Relaxed structures from a DFT study of Zr on Al's site in InAl7N8 (Cm)

They can include metastable forms and reference structures, such as a clean host or a free molecule. Learned potentials proposed many of the starting structures, and made any amorphous part.

A periodic cell (Al27In4N32Zr, charge +1), relaxed in r2SCAN:
64
Lattice="-5.0701 6.3149 5.4776 5.0701 6.3149 -5.4776 -5.1002 6.3149 -5.4806" pbc="T T T"
Al 0.014 11.003 -8.22
N -0.744 9.482 -7.442
Al -2.628 9.412 -7.306
Zr -2.56 12.63 -7.322
N -0.485 12.631 -7.283
Al -2.627 15.849 -7.306
N -2.985 6.315 -5.479
N -3.17 9.478 -5.456
In -0.007 9.48 -5.489
N 2.103 9.502 -5.488
N -3.171 15.782 -5.456
Al -0.038 6.315 -5.442
N 1.919 6.316 -5.438
Al -5.122 9.471 -5.444
Al -5.122 15.791 -5.444
N -3.021 12.631 -5.344
Al 2.536 7.931 -4.579
N -0.683 7.787 -4.488
Al -2.552 7.889 -4.542
N -5.759 8.001 -4.464
N -5.755 10.924 -4.454
Al -2.551 11.021 -4.469
N -0.674 11.166 -4.462
Al -2.55 14.241 -4.468
N -5.755 14.337 -4.453
N -5.759 17.26 -4.463
N 1.838 4.624 -2.79
N 1.839 8.007 -2.789
N -3.159 4.717 -2.727
Al -0.075 4.711 -2.749
Al -5.056 7.943 -2.744
N -3.158 7.914 -2.727
Al -0.074 7.919 -2.749
Al -5.108 11.035 -2.712
N -3.198 11.024 -2.685
Al -0.025 11.077 -2.716
Al -5.108 14.226 -2.711
N -3.198 14.236 -2.684
N -0.673 6.316 -1.972
N -5.813 9.464 -1.965
N -0.736 12.63 -1.96
N -0.593 3.144 -1.808
Al -2.503 3.162 -1.823
Al -2.597 6.315 -1.832
Al -2.503 9.47 -1.822
N -0.592 9.486 -1.808
Al -7.585 12.63 -1.827
N -5.667 12.63 -1.813
Al -2.617 12.63 -1.821
N -3.116 6.316 0.034
In -0.054 6.315 0.031
N -2.967 9.444 -0.01
In -5.077 9.466 -0.012
Al -5.049 6.315 0.08
Al -2.534 11.015 0.899
Al -7.621 11.056 0.936
Al -2.531 4.734 0.967
N -5.743 7.78 1.015
Al -2.531 7.898 0.967
N -5.752 11.157 0.989
N -3.182 4.78 2.763
Al -5.094 7.869 2.762
N -3.182 7.851 2.764
In -5.062 6.315 5.464

A periodic cell (Al27In4N32Zr, charge -1), relaxed in r2SCAN:
64
Lattice="-5.0701 6.3149 5.4776 5.0701 6.3149 -5.4776 -5.1002 6.3149 -5.4806" pbc="T T T"
In -0.028 12.619 -10.94
Al -0.029 10.995 -8.216
N -0.751 9.454 -7.446
Al -2.629 9.409 -7.298
Zr -2.711 12.62 -7.272
N -0.475 12.618 -7.318
Al -2.629 15.83 -7.298
N -2.992 6.304 -5.454
In 0.034 9.44 -5.51
N 2.128 9.498 -5.486
Al -0.033 6.304 -5.433
N 1.93 6.304 -5.434
Al -5.116 9.525 -5.431
N -3.154 9.48 -5.439
Al -0.243 12.618 -5.351
Al -5.116 15.713 -5.432
N -3.153 15.758 -5.439
N -2.376 12.618 -5.227
Al 2.545 7.932 -4.571
N -0.677 7.779 -4.501
Al -2.548 7.88 -4.519
N -5.754 8.019 -4.479
N -5.765 10.991 -4.469
N -5.766 14.248 -4.467
N -5.754 17.219 -4.479
Al -2.446 10.985 -4.425
N -0.567 11.027 -4.374
Al -2.447 14.252 -4.425
N 1.818 4.584 -2.816
N 1.819 8.026 -2.818
N -3.22 4.658 -2.738
Al -0.122 4.742 -2.719
Al -5.101 7.926 -2.738
N -3.22 7.95 -2.738
Al -0.122 7.865 -2.719
Al -5.11 11.041 -2.738
N -3.193 11.015 -2.671
Al 0.026 11.038 -2.663
Al -5.11 14.196 -2.738
N -3.192 14.222 -2.671
N -0.963 6.303 -2.131
N -5.821 9.469 -1.97
N -0.71 12.619 -1.945
N -0.593 3.147 -1.783
Al -2.501 3.159 -1.817
Al -2.771 6.304 -1.827
Al -2.501 9.449 -1.817
N -0.593 9.46 -1.783
Al -7.566 12.62 -1.796
N -5.653 12.619 -1.797
Al -2.6 12.618 -1.821
In 0.075 6.306 -0.172
N -3.238 6.305 0.048
N -2.943 9.426 -0.008
In -5.037 9.482 -0.033
Al -2.525 10.991 0.907
Al -2.551 4.775 0.951
Al -2.552 7.834 0.952
Al -7.618 11.043 0.957
N -5.747 11.143 0.976
N -5.637 7.894 1.103
N -3.146 4.778 2.797
N -3.147 7.832 2.798
Al -5.044 7.885 2.815

A periodic cell (Al27In4N32Zr, charge -1, atomic moments summing to 1.2 μB), relaxed in r2SCAN:
64
Lattice="-5.0701 6.3149 5.4776 5.0701 6.3149 -5.4776 -5.1002 6.3149 -5.4806" pbc="T T T"
Al -0.039 11.017 -8.197
N -0.741 9.458 -7.437
Al -2.624 9.421 -7.324
N -0.484 12.619 -7.258
Al -2.624 15.817 -7.324
Zr -2.78 12.619 -7.225
N -2.983 6.304 -5.468
In 0.017 9.458 -5.489
N 2.12 9.51 -5.494
Al -0.027 6.304 -5.425
N 1.934 6.304 -5.448
Al -5.101 9.507 -5.441
N -3.146 9.472 -5.449
Al -0.036 12.619 -5.401
Al -5.101 15.73 -5.441
N -3.146 15.766 -5.449
N -2.872 12.619 -5.129
Al 2.557 7.934 -4.584
N -0.679 7.782 -4.487
Al -2.546 7.879 -4.528
N -5.738 8.01 -4.478
N -5.738 17.228 -4.478
N -5.754 10.954 -4.448
Al -2.506 10.996 -4.42
N -0.624 11.119 -4.431
Al -2.506 14.242 -4.421
N -5.753 14.283 -4.448
N 1.832 4.544 -2.879
N 1.832 8.065 -2.88
N -3.202 4.688 -2.736
Al -0.054 4.71 -2.72
Al -5.109 7.905 -2.719
N -3.202 7.92 -2.736
Al -0.054 7.898 -2.72
Al -5.098 11.028 -2.717
Al 0.003 11.056 -2.697
Al -5.098 14.209 -2.717
N -3.189 10.992 -2.647
N -3.189 14.246 -2.648
N -0.827 6.304 -2.08
N -5.811 9.465 -1.96
N -0.719 12.619 -1.954
N -0.594 3.128 -1.799
Al -2.5 3.172 -1.816
Al -2.676 6.304 -1.842
Al -2.5 9.436 -1.816
N -0.593 9.48 -1.798
Al -7.568 12.619 -1.809
N -5.651 12.619 -1.799
Al -2.608 12.619 -1.823
In 0.04 6.303 -0.071
N -3.149 6.304 0.041
N -2.95 9.413 -0.016
In -5.053 9.465 -0.012
In -10.161 12.618 0
Al -7.616 11.044 0.949
Al -2.513 10.989 0.894
Al -2.523 4.746 0.965
N -5.694 7.804 1.047
Al -2.523 7.862 0.966
N -5.749 11.141 0.99
N -3.161 4.781 2.783
N -3.161 7.828 2.784
Al -5.067 7.867 2.78

A periodic cell (Al27In4N32Zr, charge -3), relaxed in r2SCAN:
64
Lattice="-5.0701 6.3149 5.4776 5.0701 6.3149 -5.4776 -5.1002 6.3149 -5.4806" pbc="T T T"
Al -0.064 11.012 -8.231
N -0.745 9.454 -7.447
Al -2.625 9.437 -7.338
N -0.44 12.622 -7.35
Al -2.626 15.806 -7.34
Zr -2.868 12.619 -7.173
N -2.988 6.306 -5.455
N 1.948 6.306 -5.472
In 0.023 9.419 -5.505
N -3.12 9.451 -5.455
N 2.115 9.507 -5.534
Al -5.086 9.612 -5.462
Al -5.086 15.632 -5.463
N -3.12 15.792 -5.458
In -5.098 18.936 -5.474
Al -0.015 6.307 -5.405
Al -0.298 12.622 -5.403
N -2.342 12.622 -5.24
Al 2.575 7.952 -4.601
N -0.667 7.769 -4.468
Al -2.531 7.872 -4.511
N -5.724 8.052 -4.525
Al -2.476 10.993 -4.473
Al -2.476 14.251 -4.473
N -5.723 17.191 -4.525
N -5.854 10.973 -4.423
N -0.574 11.027 -4.386
N -5.853 14.27 -4.423
N 1.835 4.529 -2.92
N 1.835 8.082 -2.92
N -3.239 4.654 -2.757
Al -5.134 7.916 -2.753
N -3.24 7.959 -2.756
Al -0.053 4.743 -2.655
Al -0.053 7.871 -2.654
Al -5.135 11.045 -2.743
N -3.214 11.021 -2.708
Al 0.007 11.038 -2.672
Al -5.134 14.198 -2.744
N -3.213 14.222 -2.707
N -0.982 6.307 -2.147
N -5.816 9.474 -1.969
N -0.727 12.622 -1.964
Al -2.514 3.162 -1.853
Al -2.516 9.452 -1.852
Al -2.614 12.621 -1.856
N -0.619 3.131 -1.795
Al -2.797 6.307 -1.842
N -0.621 9.483 -1.795
Al -7.574 12.621 -1.794
N -5.657 12.622 -1.777
In 0.048 6.306 -0.167
N -2.955 9.422 -0.055
N -3.256 6.307 0.045
In -5.048 9.508 -0.027
Al -2.494 10.976 0.877
Al -2.599 4.765 0.954
Al -2.599 7.849 0.956
Al -7.601 11.054 0.965
N -5.737 11.159 1.008
N -5.644 7.901 1.092
N -3.173 4.789 2.812
N -3.173 7.825 2.814
Al -5.063 7.891 2.805

A periodic cell (Al27In4N32Zr, charge -3, atomic moments summing to 1 μB), relaxed in r2SCAN:
64
Lattice="-5.0701 6.3149 5.4776 5.0701 6.3149 -5.4776 -5.1002 6.3149 -5.4806" pbc="T T T"
Al -0.043 11.026 -8.211
N -0.75 9.464 -7.442
Al -2.637 9.433 -7.321
Zr -2.732 12.631 -7.314
N -0.308 12.63 -7.292
Al -2.637 15.828 -7.321
N -3.012 6.316 -5.453
In 0.053 9.422 -5.501
N -3.146 9.482 -5.455
N 2.14 9.473 -5.492
N -3.146 15.779 -5.455
Al -0.043 6.315 -5.439
In 5.043 6.316 -5.448
Al -5.109 9.572 -5.443
Al -0.266 12.63 -5.365
Al -5.109 15.689 -5.442
N -2.273 12.63 -5.278
N -0.703 7.777 -4.5
Al -2.562 7.896 -4.52
Al 2.574 7.871 -4.514
N -5.713 8.063 -4.496
N -5.806 10.995 -4.456
Al -2.447 11.016 -4.481
Al -2.448 14.245 -4.481
N -5.806 14.266 -4.456
N -5.713 17.197 -4.496
N -0.554 11.015 -4.371
N 1.745 4.488 -2.874
N 1.745 8.144 -2.874
Al -5.124 11.051 -2.752
Al -5.124 14.21 -2.752
N -3.216 4.644 -2.743
Al -0.119 4.746 -2.705
Al -5.113 7.92 -2.734
Al -0.119 7.885 -2.705
N -3.216 7.987 -2.743
N -3.203 11.034 -2.717
Al 0.019 11.04 -2.661
N -3.203 14.227 -2.717
N -0.987 6.315 -2.119
N -5.82 9.482 -1.964
N -0.722 12.63 -1.954
Al -2.618 12.63 -1.857
Al -2.512 3.149 -1.823
N -0.619 3.148 -1.777
Al -2.826 6.316 -1.822
Al -2.512 9.482 -1.823
N -0.619 9.483 -1.776
Al -7.581 12.63 -1.792
N -5.672 12.63 -1.804
In 0.095 6.316 -0.178
In -5.017 9.524 -0.024
N -2.93 9.473 -0.015
N -3.179 12.63 -0.032
N -3.229 6.316 0.076
Al -2.571 4.765 0.956
Al -2.571 7.866 0.956
Al -7.632 11.05 0.958
Al -2.496 11.075 0.964
N -5.773 11.169 0.978
N -5.624 7.93 1.106
N -3.158 4.799 2.813
N -3.158 7.832 2.813
Al -5.051 7.905 2.817

A periodic cell (Al27In4N32Zr, charge -2, atomic moments summing to 0.6 μB), relaxed in r2SCAN:
64
Lattice="-5.0701 6.3149 5.4776 5.0701 6.3149 -5.4776 -5.1002 6.3149 -5.4806" pbc="T T T"
In -0.022 12.618 -10.945
Al -0.033 11.008 -8.215
N -0.738 9.455 -7.446
Al -2.62 9.429 -7.323
N -0.408 12.618 -7.322
Al -2.62 15.809 -7.324
Zr -2.767 12.619 -7.19
N -2.984 6.303 -5.457
N 1.945 6.304 -5.46
In 0.043 9.427 -5.51
N 2.134 9.497 -5.507
Al -0.016 6.304 -5.427
Al -5.099 9.547 -5.436
N -3.135 9.472 -5.449
Al -0.25 12.618 -5.373
Al -5.099 15.689 -5.437
N -3.134 15.765 -5.449
N -2.346 12.618 -5.205
Al 2.562 7.934 -4.578
N -0.669 7.773 -4.497
Al -2.534 7.877 -4.521
N -5.734 8.025 -4.493
N -5.734 17.211 -4.493
N -5.797 10.972 -4.446
Al -2.444 10.985 -4.439
N -0.554 11.02 -4.379
N -5.797 14.265 -4.445
Al -2.444 14.251 -4.439
N 1.826 4.55 -2.875
N 1.826 8.058 -2.875
N -3.212 4.652 -2.75
Al -0.077 4.74 -2.706
Al -5.103 7.913 -2.738
Al -0.077 7.868 -2.706
N -3.212 7.956 -2.749
Al -5.109 11.038 -2.74
N -3.19 11.011 -2.684
Al 0.031 11.034 -2.667
Al -5.109 14.2 -2.739
N -3.19 14.226 -2.684
N -0.956 6.304 -2.143
N -5.808 9.468 -1.969
N -0.706 12.619 -1.955
N -0.59 3.142 -1.783
Al -2.494 3.161 -1.83
Al -2.772 6.304 -1.836
Al -2.494 9.447 -1.829
N -0.591 9.465 -1.783
Al -7.559 12.619 -1.796
N -5.645 12.619 -1.794
Al -2.596 12.619 -1.841
In 0.04 6.303 -0.152
N -2.935 9.425 -0.029
In -5.026 9.494 -0.033
N -3.227 6.304 0.051
Al -2.507 10.988 0.9
Al -2.565 4.765 0.956
Al -2.564 7.843 0.956
Al -7.603 11.044 0.957
N -5.738 11.149 0.981
N -5.624 7.901 1.099
N -3.146 4.781 2.808
N -3.146 7.828 2.808
Al -5.039 7.888 2.81

A periodic cell (Al27In4N32Zr, atomic moments summing to 0.5 μB), relaxed in r2SCAN:
64
Lattice="-5.0701 6.3149 5.4776 5.0701 6.3149 -5.4776 -5.1002 6.3149 -5.4806" pbc="T T T"
Al 0.007 11.025 -8.2
N -0.738 9.475 -7.435
Zr -2.651 12.619 -7.439
Al -2.625 9.401 -7.302
Al -2.625 15.837 -7.302
N -0.455 12.619 -7.245
N -2.994 6.304 -5.471
N 1.899 6.304 -5.458
N -3.159 9.473 -5.451
In 0.014 9.463 -5.481
N 2.12 9.47 -5.468
In -5.078 12.618 -5.452
N -3.159 15.764 -5.451
In -5.104 18.934 -5.474
Al -0.044 6.304 -5.445
Al -5.107 9.477 -5.442
Al -5.107 15.76 -5.442
N -2.964 12.619 -5.294
N -0.698 7.776 -4.491
Al -2.562 7.882 -4.535
Al 2.572 7.882 -4.54
N -5.716 8.014 -4.466
N -5.749 10.928 -4.455
Al -2.525 11.024 -4.465
Al -2.525 14.213 -4.465
N -5.749 14.309 -4.455
N -5.716 17.223 -4.466
N -0.646 11.141 -4.444
N 1.78 4.547 -2.804
N 1.78 8.062 -2.804
N -3.15 4.7 -2.713
Al -0.102 4.683 -2.75
Al -5.063 7.898 -2.722
N -3.15 7.908 -2.713
Al -0.102 7.926 -2.749
Al -5.104 11.018 -2.713
N -3.196 11.007 -2.68
Al -0.013 11.066 -2.703
Al -5.104 14.22 -2.713
N -3.196 14.231 -2.68
N -0.667 6.304 -1.963
N -5.809 9.448 -1.957
N -0.733 12.619 -1.949
Al -2.505 3.141 -1.805
N -0.601 3.124 -1.797
Al -2.602 6.304 -1.813
Al -2.505 9.467 -1.805
N -0.601 9.484 -1.797
Al -7.584 12.619 -1.817
N -5.669 12.619 -1.816
Al -2.62 12.619 -1.823
In -5.056 9.46 -0.004
N -2.95 9.452 0.01
Al -5.069 6.304 0.075
N -3.114 6.304 0.051
Al -7.632 11.041 0.943
Al -2.498 11.04 0.938
Al -2.524 4.724 0.97
N -5.716 7.782 1.033
Al -2.524 7.884 0.97
N -5.768 11.147 0.986
N -3.171 4.774 2.778
N -3.171 7.834 2.778
Al -5.083 7.858 2.774

A periodic cell (Al27In4N32Zr, charge +1), relaxed in r2SCAN:
64
Lattice="-5.0701 6.3149 5.4776 5.0701 6.3149 -5.4776 -5.1002 6.3149 -5.4806" pbc="T T T"
Al -0.035 11.035 -8.197
Al -2.629 9.509 -7.364
N -0.741 9.471 -7.442
Al -2.521 12.628 -7.297
N -0.607 12.616 -7.28
Al -2.63 15.792 -7.294
N 1.954 6.314 -5.46
In 0.034 9.498 -5.512
N 2.143 9.462 -5.476
N -3.228 9.617 -5.538
In -5.089 12.635 -5.481
N -2.984 12.66 -5.474
Al -0.039 12.629 -5.43
Al -5.12 15.774 -5.429
N -3.176 15.766 -5.448
N -0.591 7.777 -4.469
Zr -2.63 7.909 -4.519
Al 2.568 7.892 -4.517
N -5.677 8.01 -4.464
N -5.766 10.954 -4.459
Al -2.551 11.113 -4.525
N -0.678 11.149 -4.469
Al -2.548 14.212 -4.52
N -5.768 14.314 -4.461
N -5.754 17.243 -4.456
N -3.189 4.723 -2.71
Al -0.026 4.764 -2.733
N 1.885 4.783 -2.732
Al -5.155 7.908 -2.665
Al 0.021 7.876 -2.692
N 1.925 7.878 -2.711
Al -5.103 11.028 -2.724
N -3.186 11.022 -2.715
Al -0.022 11.059 -2.73
Al -5.11 14.223 -2.726
N -3.197 14.225 -2.717
N -3.239 7.912 -2.543
N -0.728 6.323 -1.964
N -5.821 9.486 -1.951
N -0.726 12.627 -1.99
Al -7.582 12.598 -1.882
Al -2.504 3.148 -1.841
N -0.593 3.163 -1.839
Al -2.608 6.282 -1.761
Al -2.495 9.503 -1.76
N -0.58 9.468 -1.807
N -5.663 12.626 -1.814
Al -2.61 12.635 -1.843
N -8.082 12.51 -0.064
Al -0.076 3.204 0.003
In -5.075 9.467 -0.002
N -2.966 9.482 0.047
Al -5.057 12.604 0.016
In -0.048 12.59 -0.037
N -3.161 6.298 0.062
Al -2.535 4.727 0.965
N -5.742 7.782 1.013
Al -2.541 7.89 0.965
Al -7.618 10.993 0.959
Al -2.53 11.057 0.965
N -5.746 11.173 1.003
Al -5.088 7.878 2.749
N -3.185 4.733 2.75
N -3.173 7.875 2.779

A periodic cell (Al27In4N32Zr, charge -1), relaxed in r2SCAN:
64
Lattice="-5.0701 6.3149 5.4776 5.0701 6.3149 -5.4776 -5.1002 6.3149 -5.4806" pbc="T T T"
Al -0.046 11.059 -8.22
N -0.751 9.48 -7.458
Al -2.643 9.506 -7.373
Al -2.553 12.625 -7.286
N -0.647 12.611 -7.26
Al -2.654 15.791 -7.291
N -3.316 9.681 -5.594
N 1.877 6.307 -5.469
In -0.073 9.452 -5.469
N 2.041 9.476 -5.501
In -5.099 12.639 -5.477
N -2.995 12.647 -5.457
In -4.929 6.417 -5.435
Al -0.042 12.624 -5.427
N -3.178 15.738 -5.438
Al -5.117 15.814 -5.437
N -0.609 7.704 -4.481
Al 2.442 7.893 -4.523
Zr -2.807 8.018 -4.466
N -5.806 10.964 -4.477
Al -2.545 11.081 -4.514
N -0.672 11.172 -4.452
Al -2.541 14.199 -4.516
N -5.756 14.34 -4.477
N -5.732 17.315 -4.496
N -5.895 8.104 -4.396
N -3.198 4.722 -2.727
Al -0.017 4.748 -2.714
N 1.894 4.783 -2.743
Al -5.23 7.906 -2.674
Al -0.036 7.865 -2.721
N 1.865 7.868 -2.682
Al -5.109 11.019 -2.749
N -3.196 11.032 -2.714
Al -0.026 11.073 -2.704
Al -5.092 14.234 -2.744
N -3.183 14.225 -2.72
N -3.325 7.914 -2.462
N -0.752 6.306 -1.95
N -5.841 9.503 -1.921
Al -7.53 12.575 -1.919
N -5.618 12.629 -1.909
N -0.712 12.621 -1.905
Al -2.542 3.156 -1.84
N -0.637 3.16 -1.837
Al -2.638 6.286 -1.774
Al -2.481 9.499 -1.795
N -0.567 9.472 -1.803
Al -2.61 12.633 -1.804
N -7.763 12.387 -0.148
Al -0.151 3.178 0.004
In -5.028 9.428 -0.005
N -2.928 9.495 0.035
Al -5.198 12.55 -0.009
N -3.169 6.305 0.058
Al -2.575 4.711 0.946
Al -7.553 10.961 0.943
Al -2.518 11.099 0.934
N -5.735 7.766 1.032
Al -2.527 7.9 0.952
N -5.684 11.074 1.04
N -3.197 4.72 2.726
Al -5.095 7.863 2.787
N -3.169 7.871 2.756

A periodic cell (Al27In4N32Zr, charge -1, atomic moments summing to 1.2 μB), relaxed in r2SCAN:
64
Lattice="-5.0701 6.3149 5.4776 5.0701 6.3149 -5.4776 -5.1002 6.3149 -5.4806" pbc="T T T"
Al -0.036 11.065 -8.225
N -0.744 9.487 -7.465
Al -2.636 9.525 -7.348
Al -2.542 12.638 -7.289
N -0.634 12.612 -7.259
Al -2.649 15.791 -7.292
N -3.257 9.728 -5.567
N 1.904 6.32 -5.462
In -5.039 6.366 -5.48
In -0.058 9.449 -5.489
N 2.062 9.468 -5.497
In -5.092 12.629 -5.476
N -2.988 12.676 -5.462
Al -0.04 12.62 -5.421
N -3.181 15.732 -5.437
Al -5.121 15.798 -5.435
N -0.628 7.734 -4.473
Zr -2.855 7.87 -4.547
Al 2.494 7.905 -4.515
N -5.79 10.95 -4.476
Al -2.553 11.116 -4.527
N -0.682 11.153 -4.462
Al -2.54 14.208 -4.511
N -5.764 14.325 -4.475
N -5.756 17.28 -4.487
N -5.819 8.093 -4.398
N -3.189 4.728 -2.718
Al -0.025 4.757 -2.721
N 1.886 4.796 -2.736
Al -5.162 7.897 -2.662
Al -0.036 7.864 -2.723
N 1.874 7.877 -2.694
Al -5.112 11.015 -2.742
N -3.194 11.028 -2.714
Al -0.031 11.062 -2.72
Al -5.107 14.232 -2.739
N -3.195 14.23 -2.716
N -3.27 7.953 -2.439
N -0.742 12.609 -1.956
N -0.742 6.31 -1.946
N -5.838 9.491 -1.927
Al -7.559 12.569 -1.92
N -5.639 12.625 -1.871
Al -2.529 3.159 -1.834
N -0.624 3.164 -1.843
Al -2.628 6.31 -1.77
Al -2.495 9.507 -1.756
N -0.583 9.471 -1.807
Al -2.621 12.633 -1.82
N -7.93 12.345 -0.17
Al -0.069 3.175 -0.011
In -5.049 9.445 -0.002
Al -5.143 12.592 0.013
N -3.166 6.301 0.067
N -2.95 9.504 0.062
Al -2.558 4.706 0.939
Al -7.589 10.964 0.945
N -5.731 7.772 1.036
Al -2.536 7.902 0.962
N -5.715 11.118 1.025
Al -2.529 11.093 0.956
N -3.199 4.713 2.711
Al -5.085 7.863 2.797
N -3.162 7.877 2.768

A periodic cell (Al27In4N32Zr, charge -3), relaxed in r2SCAN:
64
Lattice="-5.0701 6.3149 5.4776 5.0701 6.3149 -5.4776 -5.1002 6.3149 -5.4806" pbc="T T T"
Al -0.015 11.126 -8.288
N -0.722 9.522 -7.503
Al -2.609 9.54 -7.352
Al -2.529 12.659 -7.272
Al -2.631 15.824 -7.286
N -0.625 12.628 -7.241
N -3.213 9.724 -5.565
N 1.819 6.321 -5.472
In -5.001 6.395 -5.468
In -0.08 9.453 -5.517
N 2.037 9.474 -5.49
In -5.081 12.611 -5.451
Al -0.026 12.632 -5.409
N -2.974 12.702 -5.441
N -3.177 15.803 -5.431
Zr -2.874 7.747 -4.631
Al 2.426 7.893 -4.51
N -5.785 10.902 -4.513
Al -2.534 11.114 -4.528
N -0.664 11.162 -4.471
Al -2.516 14.247 -4.497
N -5.748 14.355 -4.533
N -5.857 17.261 -4.491
N -0.58 7.794 -4.417
N -5.915 8.097 -4.365
Al -5.098 11.006 -2.789
Al -5.085 14.279 -2.797
N -3.168 4.726 -2.685
Al -0.006 4.74 -2.658
N 1.895 4.819 -2.707
Al -5.144 7.879 -2.701
Al -0.028 7.883 -2.696
N -3.2 11.007 -2.739
Al -0.054 11.09 -2.711
N -3.189 14.273 -2.728
N 1.872 7.896 -2.646
N -3.246 7.951 -2.481
N -5.555 12.653 -2.051
Al -7.508 12.628 -1.964
N -0.848 12.586 -1.983
N -0.731 6.317 -1.927
N -5.823 9.498 -1.935
Al -2.515 3.167 -1.813
N -0.621 3.15 -1.811
Al -2.621 6.322 -1.783
Al -2.496 9.504 -1.791
N -0.581 9.492 -1.806
Al -2.698 12.635 -1.825
N -7.283 12.422 -0.206
Al -0.029 3.079 -0.009
In -5.059 9.436 0.003
N -2.967 9.51 0.021
Al -0.033 9.54 0.033
Al -5.372 12.582 0.002
N -3.149 6.309 0.063
Al -2.553 4.697 0.935
Al -2.519 7.932 0.924
Al -2.597 11.109 0.944
Al -7.578 11.053 0.959
N -5.712 7.768 1.068
N -5.662 11.044 1.122
N -3.204 4.751 2.726
N -3.133 7.917 2.714
Al -5.064 7.83 2.882

A periodic cell (Al27In4N32Zr, charge -3, atomic moments summing to 1 μB), relaxed in r2SCAN:
64
Lattice="-5.0701 6.3149 5.4776 5.0701 6.3149 -5.4776 -5.1002 6.3149 -5.4806" pbc="T T T"
Al -0.035 11.079 -8.245
N -0.741 9.492 -7.476
Al -2.638 9.521 -7.366
Al -2.532 12.624 -7.258
N -0.633 12.607 -7.252
Al -2.635 15.812 -7.271
N -3.315 9.72 -5.627
In -4.973 6.446 -5.462
In -0.096 9.443 -5.479
N 2.029 9.481 -5.494
In -5.066 12.609 -5.446
N -2.965 12.644 -5.422
Al -0.027 12.626 -5.423
Al -5.12 15.849 -5.439
N -3.169 15.78 -5.42
Zr -2.74 7.877 -4.561
Al 2.387 7.881 -4.505
N -5.807 10.926 -4.492
Al -2.527 11.004 -4.492
N -0.647 11.174 -4.465
Al -2.522 14.214 -4.505
N -5.739 14.351 -4.514
N -5.785 17.301 -4.488
N -0.445 7.73 -4.419
N -5.951 8.101 -4.366
Al -5.108 11.018 -2.77
Al -5.082 14.259 -2.78
N -3.184 4.725 -2.706
Al 0.008 4.728 -2.664
N 1.909 4.8 -2.735
Al -5.192 7.892 -2.688
Al -0.005 7.872 -2.677
N -3.224 11.038 -2.711
Al -0.043 11.083 -2.702
N -3.186 14.259 -2.725
N 1.891 7.874 -2.618
N -3.319 7.896 -2.428
N -0.812 12.602 -1.968
N -5.576 12.651 -2.025
N -0.735 6.3 -1.921
N -5.832 9.506 -1.923
Al -2.473 9.472 -1.891
Al -7.513 12.619 -1.919
N -0.638 3.135 -1.815
Al -2.534 3.162 -1.821
Al -2.63 6.3 -1.765
N -0.547 9.483 -1.793
Al -2.675 12.631 -1.814
N -7.284 12.422 -0.153
Al -0.102 3.116 0.009
In -4.997 9.421 -0.018
N -2.908 9.502 -0.008
Al -5.347 12.54 -0.003
N -3.227 12.617 0
N -3.152 6.3 0.074
Al -2.51 7.921 0.923
Al -2.549 11.104 0.918
Al -2.571 4.7 0.955
N -5.716 7.768 1.034
Al -7.523 11.008 0.96
N -5.634 11.003 1.114
N -3.199 4.747 2.748
N -3.156 7.896 2.719
Al -5.091 7.837 2.818

A periodic cell (Al27In4N32Zr, charge -2, atomic moments summing to 0.6 μB), relaxed in r2SCAN:
64
Lattice="-5.0701 6.3149 5.4776 5.0701 6.3149 -5.4776 -5.1002 6.3149 -5.4806" pbc="T T T"
Al -0.035 11.091 -8.255
N -0.733 9.504 -7.481
Al -2.622 9.526 -7.352
N -0.623 12.631 -7.26
Al -2.531 12.654 -7.281
Al -2.64 15.824 -7.288
N -3.245 9.691 -5.56
N 1.83 6.325 -5.468
In -5.044 6.4 -5.489
In -0.056 9.456 -5.505
N 2.054 9.487 -5.499
In -5.088 12.638 -5.461
N -2.983 12.683 -5.452
Al -0.033 12.627 -5.424
N -3.181 15.784 -5.436
Zr -2.825 7.789 -4.605
Al 2.438 7.898 -4.518
N -5.79 10.943 -4.498
Al -2.546 11.105 -4.532
N -0.676 11.161 -4.477
Al -2.53 14.231 -4.513
N -5.755 14.36 -4.511
N -5.812 17.291 -4.49
N -0.579 7.793 -4.427
N -5.9 8.112 -4.373
Al -5.094 11.021 -2.775
Al -5.08 14.27 -2.783
N -3.18 4.74 -2.717
Al 0.009 4.741 -2.663
N 1.908 4.807 -2.71
Al -5.174 7.915 -2.683
Al -0.02 7.882 -2.697
N 1.88 7.894 -2.66
N -3.192 11.012 -2.736
Al -0.055 11.087 -2.719
N -3.183 14.269 -2.732
N -3.267 7.943 -2.484
N -0.821 12.607 -1.982
N -5.562 12.655 -2.021
N -0.731 6.314 -1.934
N -5.83 9.516 -1.927
Al -7.503 12.605 -1.947
N -0.614 3.148 -1.809
Al -2.517 3.172 -1.83
Al -2.621 6.317 -1.777
Al -2.496 9.502 -1.787
N -0.584 9.489 -1.808
Al -2.686 12.64 -1.818
N -7.307 12.39 -0.18
Al -0.079 3.14 0.012
In -5.035 9.433 -0.007
N -2.946 9.505 0.03
Al -0.033 9.532 0.035
Al -5.367 12.569 0.001
N -3.157 6.313 0.062
Al -2.559 4.713 0.941
Al -2.524 7.923 0.943
Al -2.577 11.115 0.941
N -5.725 7.768 1.036
Al -7.526 10.992 0.955
N -5.638 11.03 1.116
N -3.209 4.75 2.726
N -3.154 7.896 2.741
Al -5.089 7.846 2.817
